Relaxed structures: amorphous As19Ge8Se51.1Te21.9

A learned potential made each cell by melting and quenching, and set its density. DFT then relaxed only the atoms.

A cell of the glass (As16Ge6Se42Te18), relaxed in r2SCAN-D3:
82
Lattice="13.8399 0 0 0 13.8399 0 0 0 13.8399" pbc="T T T"
Te 9.042 8.131 0.18
Se 5.568 10.948 0.358
Te 7.431 0.671 0.869
As 0.169 2.739 0.854
Se 11.859 3.869 0.871
As 0.005 8.888 1.206
Te 13.026 0.314 1.303
Se 4.388 7.331 1.329
Se 9.182 12.797 1.568
Se 0.454 6.7 2.012
As 1.393 12.932 2.044
As 10.719 7.376 2.17
Se 10.422 2.602 2.275
Se 11.85 9.48 2.487
As 5.316 12.051 2.496
Se 8.282 5.344 2.75
Se 2.601 0.953 2.89
As 3.55 5.971 3.133
Se 3.769 10.39 3.258
Te 5.661 2.817 3.78
Te 7.488 11.201 3.827
Se 1.677 7.243 3.941
Te 8.67 7.653 3.919
As 0.741 1.939 4.048
As 9.788 3.989 4.133
Se 0.548 11.978 4.12
Te 8.04 1.601 4.318
Se 12.122 5.286 4.34
Se 5.077 6.805 4.772
Se 11.52 0.174 5.07
As 0.051 -0.001 5.492
Te 10.495 10.108 5.611
As 4.019 10.74 5.632
Se 4.147 13.145 5.587
Se 2.138 2.98 5.763
Se 6.311 10.06 5.818
Te 5.43 4.494 5.978
Ge 11.41 6.387 6.241
Se 9.015 6.527 6.252
Se 12.366 8.602 6.382
As 0.293 2.859 7.312
Te 10.738 0.945 7.387
Te 7.263 2.437 7.463
Se 9.047 10.242 7.723
As 4.482 13.662 7.937
Se 0.393 5.093 8.217
Se 12.5 11.415 8.163
Te 7.099 13.647 8.285
Se 11.926 5.415 8.375
Te 4.439 7.861 8.425
Te 1.828 8.558 8.42
As 1.915 11.246 8.467
Se 4.245 11.465 8.922
Se 12.467 13.658 8.905
Se 1.331 1.604 9.121
Se 8.155 5.903 9.443
As 10.549 10.905 9.503
Te 6.428 4.066 9.643
Se 3.091 3.021 9.796
Se 10.382 3.091 10.166
Se 10.69 8.631 10.307
Se 0.816 11.515 10.661
Te 5.203 8.613 10.981
As 9.856 5.234 11.113
Se 5.077 0.219 11.572
As 8.847 1.906 11.616
Se 8.232 11.834 11.707
Ge 2.261 3.83 11.919
Se 2.218 6.215 11.886
Se 6.067 6.477 12.048
Se 0.145 2.852 12.273
Te 2.56 11.315 12.442
Se 10.826 0.836 12.501
Ge 11.041 9.042 12.63
Se 11.886 11.249 12.919
Se 3.14 13.758 12.874
Te 8.515 4.102 13.044
Ge 6.493 12.797 13.012
Se 12.985 7.758 13.08
Ge 9.964 12.59 13.136
Ge 4.105 5.915 13.291
Se 3.875 3.567 13.674

A cell of the glass (As16Ge7Se42Te18), relaxed in r2SCAN-D3:
83
Lattice="13.8862 0 0 0 13.8862 0 0 0 13.8862" pbc="T T T"
Se 4.326 3.271 0.11
Ge 8.54 9.218 0.108
Te 6.851 3.014 0.24
Se 3.351 7.934 0.387
Se 1.285 1.374 0.48
As 12.108 3.665 0.575
As 6.846 10.994 0.567
Se 8.325 12.871 0.757
Se 13.584 9.068 1.207
Ge 3.38 1.636 1.529
Se 9.883 3.911 1.536
Te 12.074 13.459 1.63
Se 4.805 13.633 1.629
Se 6.476 6.328 1.806
Se 9.807 8.148 1.773
As 2.99 12.141 2.31
As 0.411 1.973 2.687
As 9.962 0.627 2.882
Ge 6.569 10.686 3.029
As 8.234 7.048 3.218
Se 4.237 10.294 3.245
Se 12.58 5.167 3.336
Te 0.956 9.457 3.404
Se 13.757 13.632 3.481
Se 2.609 2.364 3.644
As 10.224 4.134 3.908
Te 7.194 3.148 3.964
Te 5.538 5.353 4.108
Se 9.666 12.426 4.076
Se 7.295 8.918 4.454
Se 10.992 1.921 4.606
Se 12.743 10.335 4.571
Te 7.194 12.678 4.605
Se 13.743 4.194 5.111
Se 1.413 6.218 5.233
As 13.235 7.322 6.187
Te 10.077 7.65 6.442
Se 2.02 9.875 6.392
Te 7.184 1.727 6.614
Te 2.573 12.411 6.579
Se 4.683 4.488 6.755
As 13.539 9.748 6.782
Se 12.515 13.169 7.009
Te 3.189 6.441 7.13
Se 10.109 13.112 7.377
Se 10.475 3.835 7.554
Se 2.157 2.792 7.836
Te 7.872 4.094 7.825
As 8.782 9.436 7.862
Te 4.782 12.1 8.103
Ge 10.973 6.051 8.364
Se 13.343 6.383 8.403
Se 7.515 0.057 8.826
Te 13.727 2.614 8.785
Se 7.495 7.609 8.813
As 12.879 0.216 9.166
Se 10.746 9.766 9.2
As 9.793 0.604 9.26
As 3.437 3.945 9.629
As 0.827 12.527 9.643
Te 5.022 1.971 10.263
Se 10.199 6.177 10.592
Se 4.374 8.529 10.586
Se 2.361 0.122 10.769
Ge 6.742 8.613 10.827
Se 7.308 10.925 10.819
Te 3.836 11.929 10.76
Te 7.171 3.54 10.864
Ge 9.692 10.908 10.973
Se 1.769 6.356 11.208
Se 10.228 13.177 11.314
As 12.164 4.904 11.351
Se 1.905 4.036 11.499
Se 0.566 9.182 11.587
Te 13.265 11.446 11.577
As 3.903 6.819 12.239
Se 11.163 2.934 12.308
Te 7.723 0.68 12.817
Se 7.453 7.448 12.753
Se 10.529 9.943 12.944
Se 12.562 5.847 13.522
Ge 1.594 9.453 13.72
Se 2.515 11.635 13.851

A cell of the glass (As14Ge6Se40Te17), relaxed in r2SCAN-D3:
77
Lattice="13.561 0 0 0 13.561 0 0 0 13.561" pbc="T T T"
Se 9.23 1.845 0.048
Se 6.265 9.179 0.364
Se 9.568 12.12 0.37
Se 11.575 1.702 0.635
Se 12.67 5.611 0.605
Se 13.18 11.101 0.654
Se 1.043 4.257 0.903
Se 6.117 2.458 1.319
Se 9.64 9.938 1.314
Te 1.465 0.649 1.407
As 4.143 9.15 1.5
As 0.313 7.42 1.614
Te 6.144 6.284 1.849
Te 8.88 5.821 2.061
As 8.246 1.914 2.257
As 11.679 10.588 2.476
As 4.868 0.885 2.686
Se 2.87 2.249 2.761
Se 7.795 13.089 2.873
Se 12.4 8.426 3.253
Te 1.181 12.092 3.275
Se 4.614 10.68 3.364
Se 11.686 3.596 3.853
Se 5.12 4.912 3.856
Te 2.879 6.013 4.067
Te 6.893 9.925 4.196
Se 8.991 6.314 4.597
As 10.642 0.005 4.699
Se 5.424 1.565 4.94
As 7.198 13.499 5.173
Te 12.62 1.715 5.3
Se 1.72 13.391 5.426
Se 10.111 9.468 5.539
As 10.512 4.707 5.66
Se 9.05 1.383 5.829
Se 6.31 8.142 5.87
Te 1.497 9.803 5.915
Se 12.356 6.226 6.14
Te 2.53 7.357 6.521
Te 3.458 11.736 6.552
Te 10.91 11.708 6.633
Ge 10.999 7.871 7.146
Te 2.408 2.6 7.884
Te 5.28 9.326 7.922
Se 9.085 6.822 8.147
Se 4.64 5.384 8.161
Se 6.624 11.444 8.231
Se 6.338 2.101 8.284
Se 12.24 9.237 8.611
Se 0.255 12.666 8.777
As 8.726 10.528 9.019
As 2.304 11.518 9.146
As 4.536 3.277 9.335
Te 9.969 2.822 9.41
Ge 1.422 0.997 9.642
Ge 10.072 5.372 9.829
As 3.313 6.693 9.839
Se 9.461 12.595 10.017
Se 12.428 5.544 10.062
As 7.674 2.116 10.367
Ge 12.522 7.861 10.523
Se 3.211 13.238 10.552
Se 13.492 2.26 10.936
Se 2.218 4.885 11.031
Se 8.038 9.555 11.178
Te 6.779 4.473 11.323
Se 1.031 8.676 11.39
Se 4.795 7.28 11.547
Se 8.909 5.754 11.889
Ge 8.28 11.786 11.947
As 5.16 10.426 12.107
Te 12.328 0.344 12.222
Se 11.123 8.448 12.344
Se 6.169 12.67 12.455
Ge 13.241 8.893 13.333
Te 2.916 5.751 13.371
Se 3.203 10.76 13.509

A cell of the glass (As16Ge7Se42Te18), relaxed in r2SCAN-D3:
83
Lattice="13.8862 0 0 0 13.8862 0 0 0 13.8862" pbc="T T T"
Se 12.473 7.531 0.083
Se 9.319 0.49 0.291
Se 4.604 2.458 0.621
Ge 9.277 2.761 1.009
Se 11.345 3.887 1.157
Se 9.014 7.363 1.162
Se 3.2 12.378 1.311
As 10.874 8.84 1.406
Se 3.387 6.625 1.561
Ge 4.553 0.412 1.829
Se 6.707 13.497 2.415
Se 0.59 9.197 2.591
Se 6.027 9.61 2.559
Ge 4.907 7.587 3.134
Se 8.497 3.058 3.226
Ge 1.819 7.268 3.233
Te 0.324 12.8 3.254
Ge 10.67 4.037 3.449
Se 11.122 0.719 3.742
Se 6.526 5.947 3.723
Se 0.392 5.423 3.765
Te 11.041 10.98 3.912
Se 3.839 1.087 3.973
As 7.905 9.117 4.025
Se 10.568 6.307 4.243
As 1.643 10.708 4.187
As 5.962 0.119 4.646
Se 8.552 11.371 4.583
Se 3.372 7.917 4.926
As 11.85 2.569 5.049
As 12.769 6.724 5.141
As 12.324 12.963 5.057
Se 5.248 11.781 5.366
Se 0.162 10.214 6.022
Se 6.788 6.37 6.062
Se 6.687 8.751 6.11
Se 9.982 2.811 6.694
Se 1.224 2.742 6.763
Se 12.32 5.187 6.995
Te 9.483 0.426 7.182
Se 4.308 2.105 7.191
As 1.847 6.334 7.445
As 2.22 13.135 7.374
Ge 4.651 12.555 7.542
As 1.891 9.844 7.661
Te 10.632 10.768 7.889
Se 5.918 0.634 8.1
As 0.36 4.494 8.25
Se 11.733 0.141 8.427
Te 10.444 8.095 8.352
As 2.39 1.508 8.492
Se 0.815 8.01 8.83
Te 3.926 5.698 8.992
Te 7.78 7.445 9.074
Se 5.389 11.014 9.185
Se 1.444 11.695 9.165
Te 7.43 3.281 9.473
As 11.365 12.226 9.998
Se 8.347 5.467 10.592
Se 9.047 12.656 10.637
As 5.858 12.808 10.792
Se 12.975 9.756 10.865
Se 5.399 3.019 11.007
Se 3.111 6.607 11.2
Te 11.907 3.351 11.313
Te 13.419 1.074 11.465
Te 9.106 1.106 11.6
As 4.752 8.366 11.595
Se 3.655 13.457 11.594
Te 11.488 7.639 11.675
Te 0.086 5.201 11.804
Te 8.289 7.883 12.627
Te 2.192 3.664 12.785
Se 3.016 9.537 12.838
Se 6.347 11.434 12.763
As 6.391 1.883 12.947
Te 13.87 10.772 12.953
Ge 4.022 11.665 13.108
Se 5.917 7.043 13.218
Se 7.837 3.81 13.339
Te 11.755 12.359 13.704
Se 9.981 10.509 13.804
Te 0.712 1.64 13.869

A cell of the glass (As16Ge6Se42Te18), relaxed in r2SCAN-D3:
82
Lattice="13.8399 0 0 0 13.8399 0 0 0 13.8399" pbc="T T T"
Te 6.578 2.711 0.01
Se 9.424 8.249 0.318
Se 3.849 10.35 0.458
Te 9.676 4.355 0.644
Te 13.411 2.272 0.677
As 3.074 6.431 0.903
Se 6.914 12.766 0.902
As 9.208 11.933 1.014
Te 10.564 0.369 1.127
As 6.153 10.511 1.078
As 2.782 12.35 1.222
As 3.382 2.877 1.329
Te 0.372 11.179 1.551
As 11.553 5.754 1.961
Se 5.512 3.728 2.141
Se 13.314 4.303 2.501
Se 12.066 9.149 3.417
Te 13.771 13.132 3.403
As 0.479 8.379 3.467
Se 3.606 12.558 3.49
Ge 9.794 0.849 3.584
Se 8.338 2.682 3.633
Te 6.935 7.218 3.591
Se 8.358 9.298 3.828
Te 5.553 10.947 3.755
Se 10.237 5.838 4.009
Te 1.99 2.207 4.081
Se 8.514 12.856 4.41
Te 3.049 4.845 4.507
Te 4.514 8.414 4.459
Se 11.701 1.108 5.087
Se 13.723 6.63 5.058
Se 1.661 9.873 5.093
As 11.494 7.543 5.191
Se 5.303 1.339 5.643
Te 0.041 11.615 5.776
As 7.542 2.044 5.907
As 10.217 11.918 5.857
Te 8.766 9.772 6.385
Se 1.296 1.657 6.467
Se 6.59 4.17 6.601
As 8.217 5.957 6.627
Se 10.854 2.455 6.846
Te 0.186 3.839 7.157
Te 2.7 4.991 7.204
Te 5.423 12.994 7.208
Se 9.523 12.72 8.015
Se 6.874 7.284 8.191
Se 9.987 5.505 8.274
Se 2.499 9.63 8.432
Ge 10.898 0.746 8.587
Se 13.384 6.869 8.583
As 0.095 9.376 8.569
Se 5.363 10.555 8.746
Se 13.117 13.805 8.823
Ge 5.749 0.671 9.335
Te 7.704 2.508 9.258
Ge 8.697 6.919 9.662
Se 3.765 1.896 9.885
As 7.073 11.305 10.146
Se 10.007 8.861 10.197
Se 9.718 1.509 10.517
Se 12.527 6.431 10.63
Se 2.569 13.809 10.627
Ge 0.378 0.896 10.771
Se 0.71 3.269 10.778
As 2.562 9.98 10.806
Se 0.088 9.988 10.85
As 2.309 7.526 11.189
Se 6.117 13.229 11.284
Se 4.519 6.66 11.467
Se 7.987 5.805 11.617
Se 6.709 9.723 11.946
Te 12.628 3.834 12.318
Ge 9.05 9.607 12.259
Se 9.937 11.773 12.531
Se 13.164 0.099 12.649
As 10.003 6.318 12.791
Se 2.655 4.459 13.501
Se 1.497 7.707 13.468
Se 4.419 1.262 13.709
Se 5.113 7.183 13.662

A cell of the glass (As14Ge7Se40Te17), relaxed in r2SCAN-D3:
78
Lattice="13.6092 0 0 0 13.6092 0 0 0 13.6092" pbc="T T T"
Se 2.781 7.043 0.43
Se 12.174 7.079 0.618
Se 6.824 1.292 0.724
Se 3.553 3.281 1.011
Se 5.065 9.64 0.951
Ge 13.479 5.162 1.221
Se 7.713 11.778 1.344
Ge 8.938 2.18 1.42
Ge 7.385 9.409 1.487
Se 10.856 10.359 1.722
Se 1.184 9.938 1.982
Te 5.455 4.554 2.106
Ge 12.67 8.854 2.136
Se 8.827 4.431 2.255
Se 12.473 3.356 2.384
Se 10.027 0.761 2.952
Se 1.253 5.822 3.04
Se 7.795 7.984 3.268
Ge 8.281 12.768 3.407
As 0.807 0.692 3.921
Se 6.355 0.351 4.152
As 13.202 4.604 4.322
Te 11.077 6.268 4.315
As 1.006 10.648 4.305
Te 12.629 12.419 4.273
Te 5.304 8.02 4.525
Se 12.431 8.372 4.495
As 2.608 12.579 4.466
Se 4.616 4.777 4.573
Se 5.396 10.585 4.644
Se 9.172 11.373 5.079
As 6.634 3.702 5.363
Se 2.674 8.022 5.698
Se 0.638 1.77 6.05
As 7.211 10.515 6.218
Se 7.791 5.604 6.315
Ge 7.032 0.659 6.414
Se 9.297 1.388 6.645
Se 2.465 12.372 6.837
Se 5.647 2.436 7.181
As 0.264 13.336 7.234
Te 10.012 8.897 7.282
Se 6.673 12.336 7.746
Te 10.507 4.988 7.821
Te 12.88 8.643 7.845
Te 6.027 6.685 7.92
Te 2.61 8.245 8.173
Te 0.923 5.601 8.312
As 8.993 1.281 9.028
Se 0.682 0.789 9.445
Se 2.414 3.795 9.547
Se 12.487 4.711 9.549
Te 8.779 9.439 9.606
Te 8.946 3.829 9.724
Se 11.232 0.826 9.78
Se 2.97 0.292 9.866
Te 4.736 10.34 9.859
As 10.873 12.067 10.049
As 13.305 11.36 10.127
Te 7.466 7.007 10.164
Se 12.729 8.97 10.335
Se 3.904 4.972 10.893
Se 3.264 9.17 11.539
Te 5.836 12.314 11.58
Te 6.651 2.283 11.999
As 2.828 0.966 12.194
Se 10.107 12.217 12.337
Se 0.31 11.421 12.46
Se 0.52 4.266 12.701
Se 6.817 4.698 12.76
Te 0.401 0.273 13.023
Ge 2.775 4.9 13.044
As 4.761 7.909 12.963
Se 8.467 8.763 13.04
As 10.603 9.937 12.991
Se 10.173 2.783 13.083
Se 3.925 12.65 13.166
As 9.223 4.957 13.539
